Relaxed structures from a DFT study of HCl adsorbed on hydroxylated monoclinic ZrO2(-111), with 2.3 terminal OH, 2.3 bridging OH and 2.3 H2O per nm²

They can include metastable forms and reference structures, such as a clean host or a free molecule. Learned potentials proposed many of the starting structures, and made any amorphous part.

A slab (ClH25O84Zr36), relaxed in r2SCAN+rVV10 with the first 54 atoms held:
146
Lattice="11.9703 0 0 -4.9808 11.1149 0 0 0 28" pbc="T T F"
H 5.86 0.413 5.001
H 0.212 4.119 5
H 6.529 7.819 5
H 2.756 1.686 5.136
H 9.077 5.382 5.142
H 3.428 9.094 5.138
O 3.111 2.58 5.241
H 2.304 3.185 5.204
O -2.541 6.278 5.242
H 8.622 6.88 5.203
O 3.781 9.988 5.242
H 2.974 10.592 5.203
O 6.649 0.411 5.551
O 0.999 4.117 5.552
O 7.317 7.815 5.551
H 7.423 2.475 5.791
H 1.771 6.178 5.792
H -3.879 9.885 5.791
O 7.936 3.178 6.227
O 2.284 6.881 6.227
O -3.366 10.587 6.227
O 10.723 0.509 6.805
O 5.073 4.215 6.805
O -0.578 7.92 6.805
O 4.259 0.51 6.94
O -1.391 4.214 6.941
O 4.928 7.92 6.941
Zr 3.949 6.026 7.35
Zr -1.702 9.731 7.35
Zr 9.599 2.321 7.351
Zr 3.822 2.596 7.441
Zr -1.828 6.301 7.441
Zr 4.492 10.006 7.441
O 8.315 0.715 7.514
O 2.665 4.42 7.515
O -2.986 8.125 7.513
Zr 6.312 0.16 7.612
O 1.773 2 7.566
Zr 0.662 3.865 7.612
O 8.094 5.705 7.568
Zr 6.982 7.569 7.612
O 2.442 9.41 7.565
Zr 0.514 0.441 7.912
Zr 6.833 4.146 7.912
Zr 1.183 7.851 7.912
O 5.869 2.146 8.228
O 0.219 5.851 8.228
O 6.539 9.556 8.228
O -0.573 2.288 8.497
O 5.747 5.994 8.497
O 0.096 9.698 8.497
O 8.567 3.174 8.825
O 2.917 6.88 8.825
O -2.733 10.584 8.825
O 3.768 2.899 9.488
O -1.876 6.597 9.491
O 4.444 10.296 9.496
O 6.673 0.195 9.874
O 1.024 3.9 9.878
O 7.345 7.623 9.89
O 0.223 0.328 10.046
O 0.889 7.743 10.048
O 6.536 4.045 10.052
Zr 5.518 2.049 10.394
Zr -0.127 5.743 10.398
Zr 6.184 9.45 10.391
O 4.245 0.456 10.633
Zr -0.259 2.344 10.661
O -1.396 4.158 10.662
Zr 6.059 6.061 10.71
O 4.917 7.87 10.66
Zr 0.409 9.751 10.653
O 9.735 1.73 10.826
Zr 8.585 3.556 10.842
O -1.573 9.146 10.844
Zr -2.705 10.98 10.834
O 4.091 5.438 10.862
Zr 2.945 7.258 10.856
Zr 8.462 0.159 11.067
Zr 2.818 3.849 11.076
Zr -2.823 7.546 11.068
O 1.779 1.858 11.444
O 8.116 5.564 11.43
O 2.456 9.269 11.439
O 7.307 2.002 11.59
O 1.665 5.703 11.605
O -3.996 9.415 11.645
O 4.546 2.968 11.977
O -1.082 6.694 11.977
O 5.264 10.42 11.992
O -0.267 2.656 12.701
O 6.088 6.439 12.737
O 0.406 10.124 12.679
O 8.931 3.591 12.997
O 3.274 7.323 13.038
O -2.398 11.03 12.985
O 8.11 0.076 13.197
O 2.44 3.732 13.229
O -3.164 7.451 13.227
Zr 1.503 1.757 13.6
Zr 7.823 5.442 13.569
Zr 2.163 9.166 13.563
O 6.558 3.862 13.833
Zr -3.625 9.432 13.792
Zr 7.668 2.025 13.863
Zr 2.037 5.732 13.857
O 0.898 7.606 13.882
O 0.268 0.174 14.047
O 5.673 1.452 13.992
Zr 4.513 3.308 14.02
O 0.018 5.171 13.955
Zr -1.13 6.992 14.027
Zr 5.204 10.74 14.002
O 6.381 8.884 14.102
Zr -1.263 3.578 14.173
Zr -0.609 10.999 14.158
Zr 5.034 7.296 14.32
O 4.072 5.333 14.467
O 9.725 1.66 14.581
O -1.645 9.111 14.576
O 3.931 9.189 14.589
O 3.259 1.678 14.695
O -2.377 5.38 14.69
O 6.789 6.283 15.219
O 0.43 2.763 15.269
O 1.047 10.11 15.272
H 0.949 3.462 15.701
H 1.561 10.796 15.726
O 7.348 1.878 15.942
O 1.714 5.582 15.917
H 7.153 6.688 16.011
O -3.86 9.299 16.089
O 5.206 3.371 16.213
H 0.425 6.466 16.242
O -0.402 7.059 16.216
H 6.046 2.818 16.266
H 5.478 4.291 16.347
H -0.053 7.959 16.295
H 7.306 9.751 16.417
O 5.599 10.412 16.397
H 8.151 1.959 16.464
H 2.496 5.727 16.465
H 5.113 9.584 16.649
H -3.106 9.501 16.651
Cl 4.649 7.502 16.907
H 10.286 0.008 16.976

A slab (ClH25O84Zr36), relaxed in r2SCAN+rVV10 with the first 54 atoms held:
146
Lattice="11.9703 0 0 -4.9808 11.1149 0 0 0 28" pbc="T T F"
H 5.86 0.413 5.001
H 0.212 4.119 5
H 6.529 7.819 5
H 2.756 1.686 5.136
H 9.077 5.382 5.142
H 3.428 9.094 5.138
O 3.111 2.58 5.241
H 2.304 3.185 5.204
O -2.541 6.278 5.242
H 8.622 6.88 5.203
O 3.781 9.988 5.242
H 2.974 10.592 5.203
O 6.649 0.411 5.551
O 0.999 4.117 5.552
O 7.317 7.815 5.551
H 7.423 2.475 5.791
H 1.771 6.178 5.792
H -3.879 9.885 5.791
O 7.936 3.178 6.227
O 2.284 6.881 6.227
O -3.366 10.587 6.227
O 10.723 0.509 6.805
O 5.073 4.215 6.805
O -0.578 7.92 6.805
O 4.259 0.51 6.94
O -1.391 4.214 6.941
O 4.928 7.92 6.941
Zr 3.949 6.026 7.35
Zr -1.702 9.731 7.35
Zr 9.599 2.321 7.351
Zr 3.822 2.596 7.441
Zr -1.828 6.301 7.441
Zr 4.492 10.006 7.441
O 8.315 0.715 7.514
O 2.665 4.42 7.515
O -2.986 8.125 7.513
Zr 6.312 0.16 7.612
O 1.773 2 7.566
Zr 0.662 3.865 7.612
O 8.094 5.705 7.568
Zr 6.982 7.569 7.612
O 2.442 9.41 7.565
Zr 0.514 0.441 7.912
Zr 6.833 4.146 7.912
Zr 1.183 7.851 7.912
O 5.869 2.146 8.228
O 0.219 5.851 8.228
O 6.539 9.556 8.228
O -0.573 2.288 8.497
O 5.747 5.994 8.497
O 0.096 9.698 8.497
O 8.567 3.174 8.825
O 2.917 6.88 8.825
O -2.733 10.584 8.825
O 3.765 2.877 9.489
O -1.879 6.606 9.489
O 4.449 10.31 9.492
O 6.671 0.195 9.882
O 1.019 3.899 9.87
O 7.349 7.619 9.887
O 0.22 0.333 10.043
O 6.537 4.035 10.046
O 0.887 7.745 10.053
Zr 5.521 2.038 10.396
Zr -0.135 5.746 10.394
Zr 6.188 9.459 10.402
Zr -0.267 2.342 10.645
O 4.92 7.865 10.637
O 4.254 0.452 10.673
O -1.408 4.158 10.654
Zr 6.065 6.052 10.654
Zr 0.415 9.757 10.699
O 9.731 1.73 10.837
Zr 8.581 3.548 10.845
O 4.091 5.432 10.833
Zr 2.941 7.258 10.837
O -1.561 9.153 10.864
Zr -2.697 10.973 10.852
Zr 8.467 0.145 11.077
Zr 2.819 3.852 11.061
Zr -2.829 7.562 11.076
O 1.766 1.857 11.441
O 8.111 5.557 11.431
O 2.47 9.268 11.425
O 7.298 1.99 11.614
O 1.661 5.694 11.596
O -3.968 9.439 11.621
O 4.566 2.991 11.974
O -1.094 6.691 11.969
O 5.228 10.389 11.987
O -0.274 2.688 12.687
O 6.077 6.422 12.677
O 0.44 10.083 12.745
O 8.892 3.595 13.005
O 3.285 7.302 12.983
O 2.647 0.013 13.108
O 8.113 0.044 13.235
O 2.478 3.738 13.208
O -3.216 7.433 13.221
Zr 1.422 1.777 13.56
Zr 7.831 5.464 13.566
Zr 2.196 9.129 13.561
O 6.541 3.905 13.843
O 0.226 0.2 13.861
Zr 7.646 2.009 13.88
O 0.011 5.134 13.932
Zr 2.011 5.719 13.85
O 0.93 7.547 13.89
Zr -3.601 9.443 13.863
O 5.593 1.481 14.047
Zr 4.554 3.39 13.998
Zr -1.131 6.986 14.009
O 6.368 8.878 13.987
Zr 5.182 10.713 14.035
Zr -1.306 3.58 14.172
Zr 5.067 7.303 14.157
Zr -0.568 10.924 14.325
O -1.562 9.001 14.412
O 9.706 1.663 14.541
O 4.073 5.395 14.539
O -2.397 5.378 14.686
O 3.956 9.084 14.681
O 3.152 1.881 14.886
O 1.198 10.011 15.218
O 0.368 2.731 15.274
O 6.714 6.391 15.268
H 0.881 3.458 15.677
H 3.183 1.709 15.845
H 7.246 7.039 15.755
O 7.379 2.061 15.936
O 1.667 5.405 15.904
O -3.89 9.355 15.914
H 1.574 10.457 15.983
O 5.19 3.392 16.216
O -0.463 6.97 16.22
H 6.77 10.175 16.232
O 5.913 10.729 16.211
H 6.037 2.836 16.279
H 0.362 6.403 16.271
H 11.181 0.524 16.37
H 5.479 4.303 16.361
H -0.196 7.872 16.444
H 8.151 2.02 16.506
H 2.453 5.399 16.459
H -3.11 9.551 16.454
Cl -1.145 10.974 16.849

A slab (ClH25O84Zr36), relaxed in r2SCAN+rVV10 with the first 54 atoms held:
146
Lattice="11.9703 0 0 -4.9808 11.1149 0 0 0 28" pbc="T T F"
H 5.86 0.413 5.001
H 0.212 4.119 5
H 6.529 7.819 5
H 2.756 1.686 5.136
H 9.077 5.382 5.142
H 3.428 9.094 5.138
O 3.111 2.58 5.241
H 2.304 3.185 5.204
O -2.541 6.278 5.242
H 8.622 6.88 5.203
O 3.781 9.988 5.242
H 2.974 10.592 5.203
O 6.649 0.411 5.551
O 0.999 4.117 5.552
O 7.317 7.815 5.551
H 7.423 2.475 5.791
H 1.771 6.178 5.792
H -3.879 9.885 5.791
O 7.936 3.178 6.227
O 2.284 6.881 6.227
O -3.366 10.587 6.227
O 10.723 0.509 6.805
O 5.073 4.215 6.805
O -0.578 7.92 6.805
O 4.259 0.51 6.94
O -1.391 4.214 6.941
O 4.928 7.92 6.941
Zr 3.949 6.026 7.35
Zr -1.702 9.731 7.35
Zr 9.599 2.321 7.351
Zr 3.822 2.596 7.441
Zr -1.828 6.301 7.441
Zr 4.492 10.006 7.441
O 8.315 0.715 7.514
O 2.665 4.42 7.515
O -2.986 8.125 7.513
Zr 6.312 0.16 7.612
O 1.773 2 7.566
Zr 0.662 3.865 7.612
O 8.094 5.705 7.568
Zr 6.982 7.569 7.612
O 2.442 9.41 7.565
Zr 0.514 0.441 7.912
Zr 6.833 4.146 7.912
Zr 1.183 7.851 7.912
O 5.869 2.146 8.228
O 0.219 5.851 8.228
O 6.539 9.556 8.228
O -0.573 2.288 8.497
O 5.747 5.994 8.497
O 0.096 9.698 8.497
O 8.567 3.174 8.825
O 2.917 6.88 8.825
O -2.733 10.584 8.825
O 3.779 2.913 9.492
O -1.873 6.615 9.491
O 4.445 10.317 9.491
O 6.678 0.202 9.877
O 1.029 3.903 9.88
O 7.349 7.615 9.875
O 0.221 0.337 10.05
O 0.89 7.747 10.049
O 6.54 4.042 10.05
Zr 5.517 2.044 10.401
Zr -0.132 5.749 10.399
Zr 6.19 9.452 10.39
O 4.245 0.452 10.613
O -1.405 4.163 10.63
O 4.913 7.868 10.623
Zr -0.258 2.352 10.667
Zr 6.067 6.054 10.661
Zr 0.412 9.761 10.661
Zr 8.588 3.564 10.843
Zr 2.939 7.265 10.843
Zr -2.709 10.973 10.845
O 9.74 1.737 10.859
O 4.1 5.435 10.877
O -1.555 9.148 10.869
Zr 8.464 0.156 11.076
Zr 2.823 3.849 11.081
Zr -2.829 7.561 11.078
O 1.785 1.864 11.445
O 8.116 5.574 11.438
O 2.453 9.276 11.439
O 7.312 2.002 11.61
O 1.664 5.704 11.606
O -3.988 9.416 11.616
O 4.534 2.918 12
O -1.094 6.683 11.984
O 5.226 10.385 11.979
O -0.23 2.751 12.695
O 6.109 6.494 12.673
O 0.45 10.198 12.695
O 8.945 3.632 12.995
O 3.279 7.341 12.993
O -2.357 11.043 13
O 8.112 0.06 13.243
O 2.474 3.763 13.248
O -3.176 7.473 13.244
Zr 1.52 1.77 13.582
Zr 7.83 5.465 13.579
Zr 2.186 9.174 13.577
O 6.523 3.926 13.698
O 0.91 7.608 13.836
O 0.256 0.206 13.876
Zr 7.703 2.073 13.862
Zr 2.027 5.748 13.858
Zr -3.607 9.46 13.856
Zr 4.536 3.329 14.043
O 0.028 5.181 14.004
Zr -1.129 7.019 14.027
O 6.367 8.895 14.016
Zr 5.201 10.724 13.997
O 5.738 1.489 14.166
Zr -1.27 3.593 14.185
Zr 5.059 7.309 14.15
Zr -0.579 11.01 14.19
O 9.761 1.637 14.493
O 4.081 5.411 14.517
O -1.583 9.114 14.548
O 3.276 1.698 14.694
O -2.379 5.421 14.683
O 3.942 9.117 14.694
O 0.397 2.695 15.291
O 6.694 6.375 15.274
O 1.043 10.012 15.289
O 7.682 2.752 15.83
H 0.916 3.373 15.754
H 7.226 7.004 15.783
O 1.723 5.59 15.929
H 1.607 10.47 15.928
O -3.961 9.39 15.959
H 6.26 3.19 16.181
O 5.303 3.562 16.177
H 5.433 4.519 16.247
O -0.386 7.119 16.207
O 5.972 10.797 16.238
H 11.29 0.593 16.263
H 0.423 6.519 16.264
H -0.032 8.021 16.254
H 6.836 10.174 16.255
H 8.179 2.247 16.483
H 2.511 5.597 16.479
H -3.201 9.43 16.545
H 4.587 10.809 17.064
Cl 3.381 11.032 17.614

A slab (ClH25O84Zr36), relaxed in r2SCAN+rVV10 with the first 54 atoms held:
146
Lattice="11.9703 0 0 -4.9808 11.1149 0 0 0 28" pbc="T T F"
H 5.86 0.413 5.001
H 0.212 4.119 5
H 6.529 7.819 5
H 2.756 1.686 5.136
H 9.077 5.382 5.142
H 3.428 9.094 5.138
O 3.111 2.58 5.241
H 2.304 3.185 5.204
O -2.541 6.278 5.242
H 8.622 6.88 5.203
O 3.781 9.988 5.242
H 2.974 10.592 5.203
O 6.649 0.411 5.551
O 0.999 4.117 5.552
O 7.317 7.815 5.551
H 7.423 2.475 5.791
H 1.771 6.178 5.792
H -3.879 9.885 5.791
O 7.936 3.178 6.227
O 2.284 6.881 6.227
O -3.366 10.587 6.227
O 10.723 0.509 6.805
O 5.073 4.215 6.805
O -0.578 7.92 6.805
O 4.259 0.51 6.94
O -1.391 4.214 6.941
O 4.928 7.92 6.941
Zr 3.949 6.026 7.35
Zr -1.702 9.731 7.35
Zr 9.599 2.321 7.351
Zr 3.822 2.596 7.441
Zr -1.828 6.301 7.441
Zr 4.492 10.006 7.441
O 8.315 0.715 7.514
O 2.665 4.42 7.515
O -2.986 8.125 7.513
Zr 6.312 0.16 7.612
O 1.773 2 7.566
Zr 0.662 3.865 7.612
O 8.094 5.705 7.568
Zr 6.982 7.569 7.612
O 2.442 9.41 7.565
Zr 0.514 0.441 7.912
Zr 6.833 4.146 7.912
Zr 1.183 7.851 7.912
O 5.869 2.146 8.228
O 0.219 5.851 8.228
O 6.539 9.556 8.228
O -0.573 2.288 8.497
O 5.747 5.994 8.497
O 0.096 9.698 8.497
O 8.567 3.174 8.825
O 2.917 6.88 8.825
O -2.733 10.584 8.825
O 3.772 2.891 9.49
O -1.875 6.595 9.502
O 4.439 10.305 9.49
O 6.675 0.196 9.874
O 1.021 3.919 9.889
O 7.346 7.606 9.881
O 0.217 0.336 10.05
O 6.537 4.037 10.047
O 0.893 7.74 10.05
Zr 5.521 2.038 10.397
Zr -0.144 5.752 10.408
Zr 6.191 9.457 10.397
O 4.916 7.869 10.642
O 4.253 0.455 10.659
Zr -0.26 2.352 10.689
O -1.405 4.163 10.666
Zr 6.061 6.048 10.653
Zr 0.413 9.754 10.662
O 9.738 1.733 10.847
O 4.076 5.443 10.836
Zr 2.945 7.276 10.836
O -1.563 9.14 10.833
Zr -2.712 10.966 10.841
Zr 8.59 3.55 10.851
Zr 8.469 0.144 11.075
Zr 2.825 3.845 11.067
Zr -2.828 7.561 11.087
O 1.792 1.861 11.427
O 8.103 5.559 11.442
O 2.453 9.271 11.448
O 7.309 1.993 11.605
O 1.657 5.709 11.645
O -3.989 9.41 11.599
O 4.566 2.998 11.976
O -1.063 6.705 12.018
O 5.23 10.402 11.979
O -0.238 2.708 12.721
O 6.043 6.401 12.679
O 0.414 10.085 12.695
O 8.913 3.593 13.019
O 3.251 7.329 12.987
O -2.382 11.022 12.99
O 8.106 0.035 13.232
O 2.472 3.741 13.232
O -3.2 7.465 13.217
Zr 1.503 1.732 13.567
Zr 7.805 5.459 13.566
Zr 2.163 9.168 13.606
Zr 2.017 5.732 13.792
O 0.245 0.166 13.899
O 5.662 1.474 13.943
Zr 7.675 2.021 13.861
O 6.55 3.896 13.911
O 6.327 8.867 13.948
Zr -3.63 9.429 13.855
Zr 4.515 3.29 14.023
O 0.933 7.576 14.037
Zr 5.182 10.708 14.024
O 0.057 5.157 14.085
Zr -1.13 7.03 14.075
Zr 5.04 7.294 14.158
Zr -0.599 10.987 14.17
Zr -1.292 3.58 14.252
O 9.728 1.641 14.526
O -1.581 9.09 14.51
O -2.402 5.431 14.594
O 4.003 5.403 14.573
O 3.27 1.683 14.689
O 3.928 9.095 14.698
O 1.099 10.184 15.248
O 0.465 2.603 15.277
O 6.702 6.426 15.263
H 1.014 3.25 15.74
H 7.223 7.133 15.689
H 1.608 10.879 15.699
O 7.335 1.819 15.921
O -3.957 9.118 15.908
O 1.77 5.437 16.075
O 5.227 3.351 16.229
O 5.935 10.721 16.226
H 11.318 0.485 16.27
H 6.033 2.744 16.266
H 5.597 4.243 16.3
H 6.716 10.088 16.267
H 0.976 5.925 16.434
H -3.163 9.054 16.448
H 8.122 1.874 16.472
O -1.639 3.875 16.527
H 2.543 5.635 16.615
H -1.542 4.843 16.71
Cl -0.783 6.852 16.762
H -1.001 3.415 17.082

A slab (ClH25O84Zr36), relaxed in r2SCAN+rVV10 with the first 54 atoms held:
146
Lattice="11.9703 0 0 -4.9808 11.1149 0 0 0 28" pbc="T T F"
H 5.86 0.413 5.001
H 0.212 4.119 5
H 6.529 7.819 5
H 2.756 1.686 5.136
H 9.077 5.382 5.142
H 3.428 9.094 5.138
O 3.111 2.58 5.241
H 2.304 3.185 5.204
O -2.541 6.278 5.242
H 8.622 6.88 5.203
O 3.781 9.988 5.242
H 2.974 10.592 5.203
O 6.649 0.411 5.551
O 0.999 4.117 5.552
O 7.317 7.815 5.551
H 7.423 2.475 5.791
H 1.771 6.178 5.792
H -3.879 9.885 5.791
O 7.936 3.178 6.227
O 2.284 6.881 6.227
O -3.366 10.587 6.227
O 10.723 0.509 6.805
O 5.073 4.215 6.805
O -0.578 7.92 6.805
O 4.259 0.51 6.94
O -1.391 4.214 6.941
O 4.928 7.92 6.941
Zr 3.949 6.026 7.35
Zr -1.702 9.731 7.35
Zr 9.599 2.321 7.351
Zr 3.822 2.596 7.441
Zr -1.828 6.301 7.441
Zr 4.492 10.006 7.441
O 8.315 0.715 7.514
O 2.665 4.42 7.515
O -2.986 8.125 7.513
Zr 6.312 0.16 7.612
O 1.773 2 7.566
Zr 0.662 3.865 7.612
O 8.094 5.705 7.568
Zr 6.982 7.569 7.612
O 2.442 9.41 7.565
Zr 0.514 0.441 7.912
Zr 6.833 4.146 7.912
Zr 1.183 7.851 7.912
O 5.869 2.146 8.228
O 0.219 5.851 8.228
O 6.539 9.556 8.228
O -0.573 2.288 8.497
O 5.747 5.994 8.497
O 0.096 9.698 8.497
O 8.567 3.174 8.825
O 2.917 6.88 8.825
O -2.733 10.584 8.825
O 3.777 2.91 9.49
O -1.869 6.622 9.492
O 4.448 10.323 9.491
O 6.68 0.207 9.875
O 1.028 3.909 9.877
O 7.35 7.61 9.88
O 0.221 0.338 10.049
O 6.541 4.043 10.05
O 0.89 7.748 10.051
Zr 5.521 2.043 10.39
Zr -0.133 5.75 10.401
Zr 6.189 9.455 10.399
O 4.243 0.458 10.618
O -1.407 4.158 10.607
O 4.915 7.869 10.623
Zr -0.258 2.352 10.66
Zr 6.062 6.059 10.667
Zr 0.417 9.761 10.661
Zr 8.592 3.565 10.845
Zr 2.938 7.271 10.842
Zr -2.711 10.971 10.843
O 9.747 1.74 10.874
O 4.092 5.443 10.864
O -1.549 9.142 10.883
Zr 8.472 0.152 11.078
Zr 2.814 3.861 11.075
Zr -2.828 7.556 11.081
O 1.783 1.868 11.437
O 8.106 5.572 11.443
O 2.465 9.281 11.437
O 7.313 2.007 11.615
O 1.663 5.709 11.609
O -3.986 9.411 11.606
O 4.553 2.968 11.979
O -1.119 6.618 12.001
O 5.223 10.382 11.985
O -0.214 2.801 12.693
O 6.095 6.472 12.693
O 0.465 10.212 12.673
O 8.947 3.639 12.998
O 3.298 7.343 12.993
O -2.368 11.051 12.993
O 8.125 0.068 13.247
O 2.463 3.768 13.242
O -3.175 7.473 13.251
Zr 1.519 1.768 13.575
Zr 7.843 5.479 13.579
Zr 2.182 9.174 13.577
O 0.872 7.635 13.683
O 0.239 0.204 13.818
Zr 7.697 2.058 13.856
O 6.572 3.918 13.851
Zr 2.055 5.783 13.857
Zr -3.62 9.459 13.859
O 5.704 1.49 14.036
Zr 4.533 3.318 13.996
Zr -1.112 7.038 14.042
O 6.353 8.89 14.022
Zr 5.193 10.729 14.028
Zr -1.246 3.606 14.189
O 0.092 5.2 14.178
Zr 5.05 7.304 14.185
Zr -0.589 11.019 14.151
O 9.722 1.709 14.542
O 4.111 5.347 14.487
O -1.565 9.119 14.512
O 3.274 1.711 14.693
O -2.373 5.407 14.694
O 3.942 9.131 14.683
O 0.372 2.6 15.289
O 6.711 6.388 15.293
O 1.04 10.071 15.276
O 2.048 6.491 15.818
H 7.232 7.052 15.771
H 1.575 10.682 15.8
H 0.939 3.057 15.927
O -3.907 9.357 15.933
O 7.361 2.054 15.96
H 11.264 0.646 16.239
O 5.308 3.429 16.231
H 5.634 4.344 16.239
H 0.622 6.918 16.172
O -0.336 7.284 16.171
H -0.21 8.243 16.233
O 5.941 10.854 16.202
H 6.183 2.817 16.253
H 6.758 10.266 16.263
H 8.121 2.098 16.546
H 2.544 5.986 16.471
H -3.118 9.366 16.481
H 3.924 3.434 17.053
Cl 2.711 3.644 17.596

A slab (ClH25O84Zr36), relaxed in r2SCAN+rVV10 with the first 54 atoms held:
146
Lattice="11.9703 0 0 -4.9808 11.1149 0 0 0 28" pbc="T T F"
H 5.86 0.413 5.001
H 0.212 4.119 5
H 6.529 7.819 5
H 2.756 1.686 5.136
H 9.077 5.382 5.142
H 3.428 9.094 5.138
O 3.111 2.58 5.241
H 2.304 3.185 5.204
O -2.541 6.278 5.242
H 8.622 6.88 5.203
O 3.781 9.988 5.242
H 2.974 10.592 5.203
O 6.649 0.411 5.551
O 0.999 4.117 5.552
O 7.317 7.815 5.551
H 7.423 2.475 5.791
H 1.771 6.178 5.792
H -3.879 9.885 5.791
O 7.936 3.178 6.227
O 2.284 6.881 6.227
O -3.366 10.587 6.227
O 10.723 0.509 6.805
O 5.073 4.215 6.805
O -0.578 7.92 6.805
O 4.259 0.51 6.94
O -1.391 4.214 6.941
O 4.928 7.92 6.941
Zr 3.949 6.026 7.35
Zr -1.702 9.731 7.35
Zr 9.599 2.321 7.351
Zr 3.822 2.596 7.441
Zr -1.828 6.301 7.441
Zr 4.492 10.006 7.441
O 8.315 0.715 7.514
O 2.665 4.42 7.515
O -2.986 8.125 7.513
Zr 6.312 0.16 7.612
O 1.773 2 7.566
Zr 0.662 3.865 7.612
O 8.094 5.705 7.568
Zr 6.982 7.569 7.612
O 2.442 9.41 7.565
Zr 0.514 0.441 7.912
Zr 6.833 4.146 7.912
Zr 1.183 7.851 7.912
O 5.869 2.146 8.228
O 0.219 5.851 8.228
O 6.539 9.556 8.228
O -0.573 2.288 8.497
O 5.747 5.994 8.497
O 0.096 9.698 8.497
O 8.567 3.174 8.825
O 2.917 6.88 8.825
O -2.733 10.584 8.825
O 3.772 2.902 9.489
O -1.87 6.609 9.492
O 4.435 10.289 9.489
O 6.67 0.195 9.87
O 1.029 3.915 9.886
O 7.341 7.606 9.882
O 0.218 0.33 10.046
O 0.889 7.744 10.044
O 6.538 4.041 10.053
Zr 5.515 2.042 10.393
Zr -0.131 5.755 10.402
Zr 6.191 9.448 10.396
O -1.4 4.161 10.632
Zr 0.403 9.753 10.645
O 4.242 0.454 10.652
Zr -0.255 2.348 10.654
Zr 6.066 6.053 10.7
O 4.924 7.863 10.671
O 9.742 1.728 10.837
Zr 8.591 3.555 10.837
O -1.569 9.141 10.841
Zr -2.719 10.959 10.845
O 4.091 5.449 10.865
Zr 2.953 7.269 10.851
Zr 8.47 0.148 11.061
Zr 2.821 3.858 11.076
Zr -2.834 7.556 11.077
O 1.791 1.854 11.43
O 8.121 5.564 11.424
O 2.436 9.268 11.44
O 7.312 1.991 11.596
O 1.683 5.734 11.621
O -4.003 9.401 11.614
O 4.556 2.986 11.969
O -1.094 6.68 11.988
O 5.233 10.398 11.974
O -0.239 2.728 12.676
O 6.093 6.384 12.745
O 0.398 10.105 12.686
O 8.937 3.601 12.982
O -2.407 11.008 13.004
O 3.319 7.426 13.109
O 8.129 0.035 13.209
O 2.436 3.731 13.222
O -3.187 7.457 13.236
Zr 1.512 1.762 13.564
Zr 7.848 5.427 13.561
Zr 2.093 9.19 13.56
O 0.219 0.204 13.829
Zr 7.663 2.017 13.849
O 0.894 7.614 13.849
O 5.663 1.432 13.935
O 6.581 3.845 13.887
Zr 2.051 5.742 13.864
Zr -3.654 9.424 13.879
Zr 4.521 3.284 14.009
O 0.052 5.176 13.998
Zr -1.136 7.011 14.035
Zr 5.225 10.802 13.998
O 6.266 8.896 14.055
Zr -1.252 3.602 14.156
Zr -0.636 10.993 14.172
Zr 5.084 7.222 14.326
O 4.091 5.299 14.414
O 9.724 1.694 14.535
O -1.592 9.075 14.539
O 3.253 1.676 14.687
O -2.363 5.381 14.681
O 3.822 9.293 14.888
O 6.849 6.306 15.218
O 0.391 2.681 15.269
O 1.038 10.14 15.275
H 1.55 10.866 15.68
H 0.924 3.32 15.764
H 3.855 9.122 15.847
O 7.321 1.708 15.905
O 1.772 5.69 15.916
O -3.907 9.512 15.935
H 7.22 6.732 15.996
O 5.189 3.266 16.219
H 0.46 6.498 16.231
O -0.403 7.044 16.208
O 5.867 10.828 16.212
H 11.134 0.627 16.344
H 6.014 2.698 16.27
H 6.717 10.278 16.277
H 5.457 4.168 16.442
H -0.125 7.957 16.36
H 8.105 1.701 16.462
H 2.552 5.888 16.453
H -3.135 9.464 16.503
Cl 4.523 7.276 16.854
